Relaxed structures from a DFT study of a Si vacancy near the interface of Si4O5N2 on Si(001)

They can include metastable forms and reference structures, such as a clean host or a free molecule. Learned potentials proposed many of the starting structures, and made any amorphous part.

A periodic cell (H6N22O54Si153, charge +1, net moment 1 μB), relaxed in r2SCAN:
235
Lattice="11.5491 0 0 0 11.5491 0 -0.5436 -0.5228 28.8671" pbc="T T T"
O 10.921 7.138 0.106
O 0.403 11.321 0.334
O 3.312 11.309 0.367
O 5.016 6.013 0.56
Si 4.517 7.555 0.627
Si 10.312 11.413 0.573
Si 4.955 11.255 0.685
Si 2.069 3.589 0.758
Si 5.05 3.265 0.864
Si 9.514 7.037 1.017
Si 2.23 7.619 1.018
Si 8.678 4.738 1.233
Si 1.85 11.334 1.16
O 9.619 3.396 1.446
O 5.517 8.035 1.817
Si 9.611 1.819 2.033
Si 5.273 5.226 2.035
Si 9.571 9.361 1.976
Si 1.727 5.575 2.054
Si 5.473 1.453 2.168
Si 1.805 1.803 2.28
Si 5.548 9.617 2.302
Si 1.816 9.416 2.427
Si 7.342 5.374 3.166
Si 7.564 1.633 3.317
Si 11.353 5.611 3.413
Si 7.637 9.525 3.378
Si 11.391 1.787 3.559
Si 3.547 5.577 3.551
Si 11.336 9.401 3.551
Si 3.682 1.713 3.656
Si 3.703 9.541 3.759
Si 7.547 7.427 4.562
Si 7.465 3.584 4.708
Si 11.338 3.734 4.847
Si 7.58 11.363 4.818
Si 3.661 3.679 4.928
Si 3.689 7.502 4.908
Si 11.368 7.468 4.855
Si 11.361 11.368 4.854
Si 3.636 11.421 5.066
Si 5.69 7.454 6.119
Si 9.387 7.46 6.111
Si 5.624 3.642 6.207
Si 1.709 3.679 6.245
Si 9.381 3.671 6.151
Si 1.743 7.504 6.232
Si 5.658 11.364 6.222
Si 9.454 11.385 6.216
Si 1.676 11.381 6.29
Si 9.402 5.585 7.544
Si 5.636 9.396 7.513
Si 9.418 9.41 7.504
Si 5.62 1.723 7.577
Si 1.699 1.758 7.607
Si 9.431 1.759 7.562
Si 1.738 5.598 7.608
Si 5.642 5.58 7.553
Si 1.709 9.435 7.575
Si 3.669 1.72 8.905
Si 7.52 1.728 8.941
Si 3.698 5.597 8.928
Si 11.336 5.596 8.934
Si 3.671 9.434 8.865
Si 7.525 9.443 8.91
Si 11.335 9.438 8.906
Si 11.342 1.746 8.954
Si 7.522 5.594 8.956
Si 3.68 3.636 10.26
Si 7.51 3.647 10.278
Si -0.19 3.659 10.295
Si 7.519 7.545 10.288
Si -0.19 7.55 10.282
Si 3.657 7.556 10.267
Si 3.66 11.34 10.264
Si 7.51 11.354 10.311
Si 11.353 11.351 10.304
Si 1.761 3.625 11.63
Si 9.424 3.613 11.62
Si 5.589 3.652 11.632
Si 5.576 7.628 11.622
Si 9.449 7.577 11.638
Si 1.755 -0.207 11.668
Si 5.555 -0.189 11.657
Si 9.44 -0.185 11.68
Si 1.736 7.529 11.658
Si 9.466 5.583 12.845
Si 5.528 5.661 12.851
Si 1.737 1.72 13.049
Si 5.555 1.727 13.016
Si 1.744 5.554 12.96
Si 9.429 1.73 13.056
Si 1.79 9.438 13.078
Si 5.605 9.5 13.112
Si 9.435 9.47 13.079
Si 7.504 5.746 14.047
Si -0.226 5.412 14.247
Si 3.682 5.643 14.306
Si -0.194 1.684 14.436
Si 7.468 1.698 14.384
Si 3.664 1.786 14.431
Si -0.165 9.401 14.403
Si 3.701 9.44 14.526
Si 7.543 9.606 14.52
Si 7.314 3.831 15.29
Si -0.139 7.339 15.525
Si 7.512 7.527 15.589
Si 3.601 3.78 15.746
Si -0.195 -0.252 15.816
Si 3.732 -0.119 15.818
Si -0.277 3.589 15.834
Si 3.72 7.45 15.862
Si 7.614 -0.032 16.067
Si 9.052 3.834 16.751
Si 5.609 4.428 16.802
Si 9.469 7.062 16.769
Si 1.675 6.848 16.916
Si 5.759 6.782 16.946
Si 1.743 0.173 17.017
H 1.726 1.672 17.025
Si 1.692 4.346 17.059
Si 5.574 -0.052 17.321
N 9.254 5.408 17.413
Si 9.673 -0.049 17.489
O 8.295 2.741 17.795
O 1.37 7.807 18.225
O 5.351 10.101 18.223
N 5.645 1.331 18.448
O 6.029 3.945 18.353
N 9.745 7.614 18.413
O 6.243 6.978 18.512
O 9.469 10.219 18.467
O 10.223 1.093 18.57
Si 6.89 2.593 18.619
O 1.969 3.699 18.554
Si 9.657 5.99 18.945
Si 1.834 -0.059 19.347
Si 9.374 8.919 19.418
O 11.085 5.417 19.461
N 3.546 -0.112 19.633
O 3.409 8.653 19.579
Si 4.415 9.932 19.563
Si 1.799 8.358 19.672
Si 4.528 1.312 19.803
Si 7.099 7.072 19.884
N 1.034 1.477 19.961
Si 1.904 3.032 20.033
N 7.784 8.665 20.018
N 1.168 9.974 20.013
Si 10.86 1.301 20.066
O 7.385 2.337 20.134
N 8.439 5.925 20.129
N 3.469 2.523 20.582
O 1.336 7.09 20.68
O 7.553 -0.287 20.808
Si 0.413 5.694 20.799
O 10.364 9.003 20.759
O 5.403 9.708 20.827
O 10.138 2.482 20.927
H 6.117 6.856 20.95
O 10.624 -0.022 20.966
O 1.296 4.295 20.969
Si 7.009 9.758 21.064
Si 7.035 1.194 21.249
Si -0.094 10.158 21.162
N 5.353 1.153 21.363
Si 8.977 5.661 21.726
N 10.713 5.923 22.012
H 2.871 0.539 22.11
Si 3.865 1.616 22.08
O 8.622 4.172 22.247
Si 9.238 2.681 22.281
O 7.983 1.66 22.479
O 8.077 6.697 22.603
O 7.321 9.301 22.607
O 0.622 10.267 22.634
Si 7.231 7.862 23.334
O 5.641 7.47 23.408
O 10.15 2.492 23.601
H 1.654 5.872 23.594
O 3.954 2.039 23.663
Si 10.897 6.31 23.671
O 10.661 7.9 23.98
Si 1.056 10.84 24.103
H 6.979 4.468 24.301
N 0.892 5.749 24.255
O 2.555 -0.107 24.39
O 3.231 8.155 24.37
O 0.057 0.496 24.469
O 9.674 5.615 24.496
Si 4.716 7.581 24.724
Si 3.608 1.025 24.918
Si 10.583 1.651 24.894
N 7.833 7.814 24.944
N 0.878 9.474 25.135
N 7.048 5.011 25.152
Si 8.346 6.133 25.302
Si 10.872 8.802 25.32
O 4.519 6.073 25.382
O 4.957 0.346 25.497
O 9.799 9.979 25.518
Si 2.234 8.584 25.598
O 9.343 1 25.708
O -0.188 2.698 25.869
Si 1.315 5.758 25.898
N 5.399 8.68 25.861
O 3.006 1.941 26.128
Si 7.085 8.904 26.084
N 7.302 10.647 26.111
Si 5.678 5.21 26.17
Si 8.938 -0.449 26.328
O 1.997 7.125 26.345
O 2.056 4.251 26.488
O 10.882 7.868 26.643
O 2.989 9.51 26.665
Si 5.973 0.04 26.752
N 5.005 3.763 26.846
N -0.044 5.318 26.828
N 8.804 6.143 26.934
Si 0.357 3.692 26.965
Si 3.371 3.225 27.058
Si 4.475 9.191 27.207
O 6.496 1.461 27.395
O 6.232 6.117 27.399
Si 10.39 6.492 27.361
O 7.49 8.406 27.593
O 9.229 -0.462 27.92
N 5.129 10.614 27.939
Si 7.593 6.805 27.977
Si 6.047 2.911 28.061
O 4.34 7.958 28.229
O 0.392 3.017 28.399
H 1.113 7.36 28.557
N 3.029 2.928 28.725
O 7.305 3.765 28.688

A periodic cell (H6N22O54Si153, charge +1, net moment 1 μB), relaxed in r2SCAN:
235
Lattice="11.5491 0 0 0 11.5491 0 -0.5436 -0.5228 28.8671" pbc="T T T"
O 6.702 3.573 0.056
O 10.864 7.312 0.144
O 0.411 11.412 0.272
O 3.326 11.37 0.295
Si 10.323 11.479 0.46
Si 2.241 3.609 0.646
O 5.178 6.067 0.65
Si 4.581 7.576 0.647
Si 4.969 11.307 0.575
Si 5.247 3.463 0.945
Si 9.434 7.391 0.983
Si 2.277 7.628 0.985
Si 1.867 11.4 1.093
O 5.54 8.129 1.845
Si 9.637 1.78 1.945
Si 1.851 5.57 2.022
Si 9.553 9.586 1.965
Si 5.544 1.517 2.083
Si 1.889 1.867 2.219
Si 5.447 5.379 2.166
Si 9.445 5.484 2.268
Si 1.835 9.466 2.348
Si 5.547 9.724 2.275
Si 7.611 1.757 3.275
Si 11.468 5.544 3.43
Si 7.444 5.596 3.439
Si 7.631 9.682 3.387
Si 11.435 1.861 3.456
Si 11.36 9.465 3.494
Si 3.751 1.778 3.604
Si 3.628 5.653 3.582
Si 3.698 9.627 3.723
Si 7.55 7.641 4.707
Si 7.612 -0.047 4.831
Si 7.518 3.658 4.773
Si 11.378 7.516 4.808
Si 11.401 11.433 4.809
Si 3.728 3.726 4.921
Si 11.423 3.712 4.892
Si 3.71 7.6 4.909
Si 3.679 -0.047 5.038
Si 9.441 7.557 6.145
Si 5.681 -0.098 6.228
Si 9.505 -0.083 6.2
Si 5.66 3.695 6.237
Si 9.447 3.717 6.179
Si 1.751 7.569 6.208
Si 5.672 7.576 6.185
Si 1.714 -0.088 6.262
Si 1.786 3.704 6.26
Si 9.444 5.651 7.549
Si 9.471 9.502 7.522
Si 1.747 1.8 7.628
Si 5.645 1.786 7.607
Si 9.479 1.812 7.586
Si 1.771 5.655 7.59
Si 5.669 5.652 7.562
Si 1.731 9.505 7.552
Si 5.651 9.503 7.554
Si 3.7 1.768 8.935
Si 3.721 5.655 8.928
Si 11.377 5.654 8.934
Si 3.678 9.508 8.878
Si 7.563 9.512 8.919
Si 11.38 9.516 8.918
Si -0.163 1.799 8.972
Si 7.557 1.778 8.953
Si 7.556 5.652 8.955
Si 3.68 -0.155 10.291
Si -0.157 -0.137 10.328
Si 7.543 -0.14 10.33
Si -0.157 3.717 10.303
Si 3.702 3.695 10.269
Si 7.539 3.702 10.282
Si -0.154 7.609 10.279
Si 3.681 7.614 10.266
Si 7.551 7.602 10.287
Si 1.787 3.676 11.642
Si 5.614 3.7 11.636
Si 9.453 3.662 11.624
Si 9.481 7.627 11.636
Si 5.603 7.677 11.62
Si 1.782 -0.156 11.696
Si 5.583 -0.147 11.671
Si 9.472 -0.136 11.694
Si 1.764 7.579 11.664
Si 9.494 5.631 12.846
Si 5.548 5.709 12.854
Si 5.574 1.772 13.024
Si 1.767 5.603 12.967
Si 1.761 1.771 13.065
Si 9.455 1.778 13.064
Si 1.816 9.479 13.089
Si 5.628 9.539 13.121
Si 9.462 9.512 13.084
Si 7.528 5.785 14.046
Si -0.203 5.45 14.253
Si 3.702 5.685 14.315
Si -0.171 1.721 14.446
Si 7.49 1.734 14.388
Si 3.684 1.824 14.446
Si -0.142 9.435 14.409
Si 3.723 9.473 14.536
Si 7.567 9.639 14.523
Si 7.33 3.867 15.288
Si -0.119 7.375 15.531
Si 7.532 7.56 15.59
Si -0.179 -0.222 15.819
Si 3.74 -0.089 15.828
Si -0.259 3.623 15.839
Si 3.615 3.819 15.753
Si 3.734 7.485 15.877
Si 7.625 -0.003 16.068
Si 9.067 3.86 16.752
Si 5.626 4.452 16.805
Si 9.488 7.088 16.77
Si 5.778 6.806 16.941
Si 1.685 6.886 16.936
Si 1.751 0.18 17.038
H 1.737 1.679 17.055
Si 1.704 4.378 17.072
Si 5.582 -0.037 17.325
N 9.286 5.432 17.403
Si 9.681 -0.03 17.487
O 8.303 2.767 17.79
O 1.366 7.846 18.238
O 5.36 10.113 18.219
N 5.652 1.347 18.446
O 6.042 3.96 18.352
N 9.767 7.634 18.41
O 10.233 1.123 18.55
O 6.271 6.984 18.499
O 9.472 10.236 18.46
Si 6.902 2.606 18.621
O 1.977 3.708 18.554
Si 9.694 6.006 18.94
Si 1.839 -0.058 19.374
Si 9.378 8.934 19.415
O 11.124 5.438 19.452
N 3.557 -0.105 19.626
O 3.41 8.664 19.575
Si 4.422 9.937 19.561
Si 1.8 8.37 19.699
Si 4.537 1.32 19.804
Si 7.125 7.063 19.875
N 1.038 1.482 19.963
Si 1.911 3.035 20.033
N 7.789 8.665 20.006
Si 10.861 1.317 20.055
O 7.4 2.326 20.127
N 8.469 5.917 20.109
N 1.179 9.986 20.067
N 3.472 2.522 20.577
O 1.341 7.095 20.686
O 7.55 -0.297 20.807
Si 0.43 5.693 20.815
O 10.358 9.011 20.758
O 5.407 9.704 20.823
O 10.595 -0.017 20.921
O 10.147 2.491 20.925
H 6.13 6.835 20.923
O 1.309 4.288 20.976
Si 7.013 9.747 21.063
Si 7.042 1.188 21.25
Si -0.12 10.177 21.182
N 5.359 1.166 21.366
Si 8.988 5.625 21.713
N 10.72 5.85 22.018
H 2.896 0.504 22.087
Si 3.856 1.61 22.073
O 8.596 4.141 22.221
Si 9.249 2.666 22.289
O 7.993 1.64 22.478
O 8.057 6.665 22.546
O 7.328 9.268 22.598
O 0.499 10.324 22.683
O 5.598 7.467 23.316
Si 7.202 7.807 23.283
O 10.16 2.474 23.603
O 3.874 2.054 23.652
Si 10.927 6.125 23.706
H 1.147 4.617 23.772
O 10.774 7.709 24.067
Si 0.952 10.858 24.166
H 7.038 4.377 24.275
N 0.807 5.405 24.309
O 3.163 8.118 24.317
O 2.467 -0.107 24.357
O 9.605 5.502 24.44
O 0.014 0.533 24.622
Si 4.654 7.569 24.622
Si 3.519 1.006 24.881
N 7.777 7.698 24.898
Si 10.475 1.675 24.976
N 7.081 4.89 25.148
N 0.835 9.462 25.149
O 4.881 0.235 25.324
O 4.556 6.073 25.298
Si 8.357 6.056 25.297
Si 10.872 8.714 25.34
O 9.759 9.879 25.415
O 9.17 0.901 25.572
Si 2.139 8.462 25.553
N 5.336 8.644 25.779
Si 1.244 5.492 25.978
Si 7.028 8.783 26.011
N 7.272 10.495 25.973
O 11.012 2.723 26.055
Si 5.668 5.182 26.058
O 2.996 1.868 26.161
O 1.754 7.023 26.191
Si 8.893 10.996 26.21
O 2.422 4.439 26.383
Si 5.915 -0.157 26.512
N 5.001 3.643 26.53
O 10.825 7.877 26.714
O 2.913 9.317 26.684
N 8.803 6.141 26.924
O 6.555 1.289 27.021
Si 3.318 3.247 26.973
N -0.081 5.207 27.026
Si 4.43 9.104 27.15
Si 6.118 2.749 27.384
O 6.234 5.924 27.395
Si 10.401 6.466 27.416
Si 10.929 3.569 27.47
O 7.355 8.32 27.541
N 5.086 10.577 27.812
O 9.197 11.001 27.817
Si 7.558 6.734 27.932
O 4.442 7.905 28.216
O 0.691 2.93 28.267
O 9.599 3.52 28.301
H 1.184 7.316 28.505
N 3.304 3.022 28.715

A periodic cell (H6N22O54Si153, charge +1, net moment 1 μB), relaxed in r2SCAN:
235
Lattice="11.5491 0 0 0 11.5491 0 -0.5436 -0.5228 28.8671" pbc="T T T"
O 10.825 7.615 0.079
O 10.471 4.62 0.198
O 0.418 11.293 0.279
O 3.318 11.284 0.357
Si 10.33 11.36 0.412
O 5.156 6.005 0.533
Si 4.583 7.517 0.613
Si 4.965 11.251 0.595
Si 5.221 3.246 0.677
Si 2.188 3.54 0.66
Si 2.298 7.529 1.012
Si 9.415 7.464 0.958
Si 1.855 11.302 1.117
Si 9.766 5.247 1.591
O 5.607 8.057 1.768
Si 5.568 5.169 1.918
Si 9.619 1.513 1.995
Si 9.539 9.563 2.015
Si 5.516 1.469 2.087
Si 1.931 5.472 2.063
Si 1.868 1.781 2.235
Si 5.573 9.629 2.263
Si 1.838 9.361 2.371
Si 7.676 5.362 3.023
Si 7.589 1.624 3.254
Si 11.462 5.438 3.278
Si 7.629 9.582 3.408
Si 11.428 1.747 3.467
Si 3.807 5.5 3.475
Si 11.364 9.388 3.505
Si 3.747 1.672 3.603
Si 3.721 9.508 3.712
Si 7.642 7.411 4.51
Si 7.594 3.603 4.633
Si 11.401 7.374 4.726
Si 11.427 3.656 4.828
Si 3.786 7.446 4.84
Si 11.416 11.329 4.837
Si 7.61 11.394 4.844
Si 3.771 3.637 4.891
Si 3.7 11.388 5.031
Si 9.468 3.646 6.123
Si 5.771 7.448 6.072
Si 1.791 7.455 6.118
Si 9.465 7.454 6.061
Si 1.804 3.64 6.198
Si 5.737 3.629 6.151
Si 5.696 11.373 6.23
Si 9.511 11.392 6.2
Si 1.739 11.374 6.261
Si 1.801 5.577 7.549
Si 5.711 5.57 7.508
Si 9.469 5.577 7.503
Si 1.771 9.388 7.501
Si 5.705 9.381 7.486
Si 9.492 9.397 7.471
Si 1.779 1.744 7.59
Si 5.691 1.738 7.566
Si 9.502 1.756 7.558
Si 3.724 9.424 8.822
Si -0.133 1.747 8.937
Si 3.738 1.729 8.895
Si 7.587 1.727 8.934
Si -0.146 5.595 8.894
Si 3.758 5.595 8.882
Si 7.586 5.592 8.922
Si -0.141 9.436 8.867
Si 7.593 9.439 8.885
Si 3.73 3.65 10.243
Si 3.713 7.551 10.236
Si 3.72 11.335 10.235
Si -0.129 3.667 10.274
Si 7.564 3.655 10.266
Si -0.127 7.548 10.25
Si 7.577 7.541 10.265
Si -0.125 11.348 10.279
Si 7.572 11.35 10.297
Si 5.609 -0.186 11.644
Si 1.813 3.644 11.622
Si 9.483 3.626 11.606
Si 5.637 3.667 11.624
Si 1.793 7.541 11.64
Si 5.628 7.636 11.604
Si 9.509 7.587 11.616
Si 1.816 -0.198 11.654
Si 9.505 -0.18 11.662
Si 9.522 5.598 12.834
Si 5.566 5.677 12.849
Si 1.785 1.734 13.037
Si 5.595 1.738 13.01
Si 9.484 1.739 13.042
Si 1.791 5.574 12.953
Si 1.841 9.449 13.071
Si 5.651 9.508 13.104
Si 9.491 9.48 13.067
Si 7.554 5.767 14.037
Si -0.175 5.444 14.255
Si 3.718 5.67 14.318
Si -0.143 1.706 14.437
Si 7.517 1.714 14.378
Si 3.699 1.803 14.439
Si -0.118 9.427 14.409
Si 3.745 9.459 14.53
Si 7.593 9.624 14.512
Si 7.357 3.853 15.28
Si -0.095 7.37 15.542
Si 7.559 7.545 15.579
Si -0.156 -0.223 15.828
Si 3.748 -0.102 15.833
Si -0.231 3.619 15.833
Si 3.633 3.805 15.755
Si 3.75 7.477 15.883
Si 7.648 -0.013 16.07
Si 9.091 3.869 16.756
Si 5.652 4.444 16.803
Si 9.509 7.095 16.793
Si 5.805 6.803 16.942
Si 1.699 6.907 16.974
Si 1.765 0.157 17.074
H 1.76 1.657 17.078
Si 1.725 4.382 17.09
Si 5.595 -0.033 17.331
N 9.306 5.438 17.419
Si 9.71 -0.001 17.516
O 8.319 2.769 17.772
O 5.354 10.118 18.217
O 6.07 3.959 18.348
O 1.37 7.882 18.265
N 5.674 1.352 18.445
N 9.775 7.649 18.43
O 6.308 6.993 18.491
O 9.513 10.255 18.475
O 10.248 1.182 18.558
Si 6.93 2.604 18.625
O 1.985 3.705 18.566
Si 9.698 6.018 18.967
Si 1.844 -0.042 19.432
Si 9.396 8.958 19.445
O 11.13 5.45 19.471
N 3.569 -0.08 19.633
O 3.401 8.693 19.593
Si 4.424 9.957 19.57
Si 1.793 8.397 19.744
Si 4.559 1.34 19.813
Si 7.136 7.087 19.889
N 1.044 1.501 19.997
N 7.8 8.69 20.015
Si 10.861 1.365 20.083
O 7.458 2.325 20.118
Si 1.93 3.05 20.058
N 8.472 5.935 20.131
N 1.188 10.014 20.164
N 3.495 2.54 20.584
O 1.339 7.11 20.709
O 7.573 -0.282 20.823
Si 0.429 5.706 20.842
O 10.364 9.045 20.798
O 5.416 9.731 20.821
O 10.536 0.003 20.861
H 6.117 6.867 20.915
O 10.204 2.52 21.031
O 1.324 4.308 20.987
Si 7.02 9.768 21.081
Si -0.151 10.248 21.245
Si 7.088 1.209 21.263
N 5.403 1.205 21.357
Si 8.977 5.66 21.75
N 10.721 5.862 22.04
H 2.967 0.514 22.105
Si 3.907 1.638 22.09
O 8.593 4.174 22.254
Si 9.272 2.714 22.381
O 8.034 1.659 22.497
O 8.042 6.719 22.549
O 7.304 9.292 22.612
O 0.364 10.585 22.762
O 5.567 7.489 23.344
Si 7.167 7.838 23.319
O 3.937 2.102 23.649
Si 10.914 6.191 23.725
O 10.114 2.59 23.761
H 1.138 4.679 23.857
O 10.794 7.801 23.973
H 7.031 4.381 24.311
O 3.122 8.135 24.329
Si 0.867 11.063 24.268
O 2.397 0.053 24.359
N 0.761 5.452 24.389
O 9.585 5.612 24.465
Si 4.608 7.544 24.652
O -0.017 0.742 24.896
Si 3.51 1.105 24.906
N 7.76 7.774 24.924
N 7.019 5.003 25.106
N 0.788 9.583 25.134
Si 10.329 1.82 25.182
Si 10.819 8.828 25.234
O 4.491 6.047 25.3
Si 8.298 6.111 25.312
O 9.695 9.984 25.289
O 4.809 0.288 25.423
Si 2.09 8.559 25.533
O 9.034 0.951 25.606
N 5.285 8.633 25.803
Si 6.966 8.832 26.044
N 7.186 10.551 26.018
O 2.914 2.022 26.092
Si 5.634 5.171 26.098
Si 1.221 5.584 26.051
O 1.671 7.139 26.217
Si 8.808 11.018 26.183
O 10.504 2.889 26.405
O 2.365 4.534 26.505
Si 5.872 -0.033 26.627
O 10.743 7.986 26.597
O 2.871 9.426 26.647
N 5.009 3.7 26.712
N 8.776 6.175 26.942
Si 3.348 3.328 26.975
N -0.12 5.341 27.13
Si 4.369 9.135 27.14
O 6.441 1.338 27.238
O 6.157 6.125 27.321
Si 10.343 6.64 27.385
O 7.365 8.386 27.566
Si 10.87 3.805 27.721
Si 6.186 2.876 27.809
O 9.237 10.937 27.773
Si 7.507 6.776 27.927
N 5.052 10.558 27.856
O 7.445 3.673 28.249
O 4.282 7.941 28.217
O 0.521 2.913 28.363
H 1.19 7.222 28.54
N 3.147 2.931 28.686

A periodic cell (H6N22O54Si153, charge +2), relaxed in r2SCAN:
235
Lattice="11.5491 0 0 0 11.5491 0 -0.5436 -0.5228 28.8671" pbc="T T T"
O 10.924 7.133 0.106
O 0.405 11.335 0.331
O 3.315 11.312 0.364
O 4.987 6.014 0.558
Si 4.521 7.569 0.616
Si 10.315 11.438 0.56
Si 2.08 3.56 0.733
Si 4.961 11.258 0.673
Si 5.054 3.256 0.853
Si 9.509 7.072 1.003
Si 2.235 7.656 1
Si 1.854 11.34 1.149
Si 8.66 4.753 1.245
O 9.63 3.441 1.496
O 5.515 8.033 1.817
Si 9.609 1.841 2.032
Si 5.249 5.222 2.021
Si 1.765 5.583 1.987
Si 9.564 9.384 1.968
Si 5.478 1.451 2.164
Si 1.814 1.803 2.28
Si 5.549 9.62 2.293
Si 1.818 9.43 2.427
Si 7.312 5.387 3.173
Si 7.565 1.637 3.313
Si 7.634 9.534 3.374
Si 11.398 1.772 3.549
Si 0.052 5.591 3.548
Si 11.336 9.413 3.537
Si 3.547 5.583 3.576
Si 3.69 1.71 3.653
Si 3.707 9.553 3.753
Si 7.535 7.439 4.561
Si 7.46 3.586 4.703
Si 7.579 11.369 4.817
Si 3.663 3.672 4.929
Si 11.345 3.686 4.877
Si 3.683 7.52 4.909
Si 11.351 7.502 4.868
Si 11.359 11.365 4.859
Si 3.637 11.426 5.07
Si 5.686 7.458 6.123
Si 9.368 7.456 6.12
Si 5.627 3.641 6.213
Si 9.37 3.678 6.16
Si 1.752 7.502 6.248
Si 5.658 11.365 6.223
Si 9.449 11.386 6.216
Si 1.736 3.672 6.275
Si 1.676 11.38 6.292
Si 5.63 9.4 7.515
Si 9.412 9.413 7.507
Si 1.694 1.746 7.624
Si 5.617 1.723 7.581
Si 9.426 1.758 7.564
Si 1.728 5.598 7.62
Si 5.634 5.582 7.553
Si 9.396 5.585 7.553
Si 1.696 9.441 7.584
Si 3.671 1.717 8.913
Si 7.518 1.728 8.945
Si 3.697 5.596 8.936
Si 11.328 5.596 8.946
Si 3.668 9.429 8.867
Si 7.52 9.441 8.914
Si 11.324 9.438 8.913
Si 11.333 1.745 8.962
Si 7.514 5.594 8.961
Si 3.672 3.635 10.265
Si 7.503 3.646 10.281
Si 11.352 3.658 10.303
Si 7.512 7.545 10.292
Si 3.65 7.555 10.273
Si 11.353 7.551 10.289
Si 3.651 11.337 10.269
Si 7.505 11.352 10.314
Si 11.345 11.351 10.311
Si 1.754 3.623 11.636
Si 5.584 3.65 11.635
Si 9.417 3.612 11.625
Si 5.572 7.626 11.626
Si 9.442 7.576 11.643
Si 1.748 -0.209 11.673
Si 5.551 -0.194 11.659
Si 9.432 -0.187 11.686
Si 1.73 7.528 11.664
Si 9.459 5.583 12.849
Si 5.519 5.659 12.854
Si 5.547 1.725 13.018
Si 1.737 5.553 12.963
Si 1.731 1.719 13.054
Si 9.422 1.729 13.059
Si 1.785 9.436 13.082
Si 5.599 9.497 13.116
Si 9.428 9.468 13.083
Si 7.496 5.745 14.05
Si -0.232 5.409 14.25
Si 3.675 5.642 14.309
Si -0.201 1.681 14.438
Si 7.462 1.695 14.386
Si 3.659 1.783 14.434
Si -0.171 9.398 14.406
Si 3.695 9.437 14.529
Si 7.538 9.604 14.523
Si 7.306 3.829 15.29
Si -0.145 7.337 15.525
Si 7.505 7.525 15.591
Si 3.595 3.779 15.748
Si -0.198 -0.255 15.816
Si 3.728 -0.122 15.82
Si -0.283 3.587 15.835
Si 3.714 7.448 15.865
Si 7.61 -0.035 16.067
Si 9.046 3.832 16.752
Si 5.604 4.425 16.804
Si 9.463 7.059 16.77
Si 1.668 6.847 16.918
Si 1.739 0.171 17.018
H 1.72 1.67 17.018
Si 5.753 6.78 16.95
Si 1.686 4.345 17.06
Si 5.571 -0.056 17.322
N 9.25 5.405 17.411
Si 9.67 -0.053 17.489
O 8.29 2.736 17.79
O 1.364 7.808 18.223
O 5.349 10.097 18.221
N 5.643 1.329 18.444
O 6.026 3.942 18.351
N 9.742 7.611 18.411
O 6.239 6.974 18.513
O 9.464 10.215 18.464
O 10.223 1.091 18.564
Si 6.888 2.59 18.619
O 1.965 3.696 18.55
Si 9.655 5.987 18.945
Si 1.833 -0.061 19.348
Si 9.37 8.917 19.418
O 11.084 5.414 19.457
N 3.545 -0.114 19.629
O 3.406 8.65 19.574
Si 4.413 9.928 19.562
Si 1.797 8.356 19.671
Si 4.527 1.309 19.8
Si 7.096 7.069 19.886
N 1.033 1.474 19.958
Si 1.902 3.03 20.031
N 7.781 8.662 20.018
N 1.167 9.973 20.012
Si 10.858 1.3 20.061
O 7.384 2.335 20.132
N 8.437 5.923 20.129
N 3.469 2.522 20.577
O 1.335 7.088 20.677
O 7.551 -0.29 20.805
Si 0.414 5.691 20.794
O 10.361 9.002 20.756
O 5.4 9.704 20.826
O 10.135 2.483 20.917
O 10.621 -0.023 20.963
O 1.295 4.293 20.967
H 6.117 6.852 20.953
Si 7.006 9.757 21.061
Si 7.034 1.191 21.248
Si -0.097 10.157 21.158
N 5.352 1.151 21.36
Si 8.978 5.656 21.724
N 10.714 5.919 22.01
H 2.868 0.543 22.109
Si 3.864 1.618 22.073
O 8.623 4.17 22.249
Si 9.238 2.678 22.273
O 7.984 1.657 22.477
O 8.084 6.69 22.609
O 7.321 9.299 22.605
O 0.617 10.266 22.633
Si 7.235 7.86 23.328
O 5.646 7.463 23.406
O 10.159 2.487 23.588
H 1.658 5.852 23.587
O 3.956 2.04 23.658
Si 10.902 6.308 23.665
O 10.664 7.896 23.981
Si 1.061 10.838 24.097
H 6.982 4.468 24.303
N 0.898 5.748 24.252
O 2.564 -0.117 24.386
O 3.235 8.155 24.369
O 0.069 0.496 24.476
O 9.685 5.612 24.503
Si 4.72 7.581 24.718
Si 3.613 1.02 24.906
Si 10.588 1.651 24.882
N 7.838 7.813 24.942
N 0.883 9.473 25.133
N 7.054 5.011 25.155
Si 8.353 6.133 25.294
Si 10.877 8.801 25.316
O 4.524 6.077 25.388
O 4.964 0.35 25.494
O 9.803 9.978 25.521
Si 2.238 8.585 25.594
O 9.347 1.004 25.697
O -0.189 2.702 25.862
Si 1.322 5.761 25.892
N 5.405 8.683 25.853
O 3.009 1.935 26.12
Si 7.091 8.908 26.075
N 7.308 10.649 26.108
Si 5.683 5.212 26.167
Si 8.944 -0.444 26.316
O 2.003 7.126 26.348
O 2.063 4.248 26.486
O 10.885 7.869 26.645
Si 5.981 0.045 26.743
O 2.992 9.509 26.666
N 5.011 3.763 26.847
N -0.033 5.32 26.833
N 8.808 6.142 26.933
Si 3.377 3.22 27.04
Si 0.362 3.692 26.953
Si 4.482 9.198 27.195
O 6.506 1.464 27.395
O 6.233 6.107 27.412
Si 10.396 6.492 27.355
O 7.488 8.408 27.591
O 9.229 -0.446 27.913
N 5.135 10.62 27.933
Si 7.594 6.808 27.96
Si 6.055 2.913 28.054
O 4.359 7.967 28.224
O 0.396 3.013 28.39
H 1.106 7.374 28.542
N 3.038 2.911 28.712
O 7.312 3.765 28.701
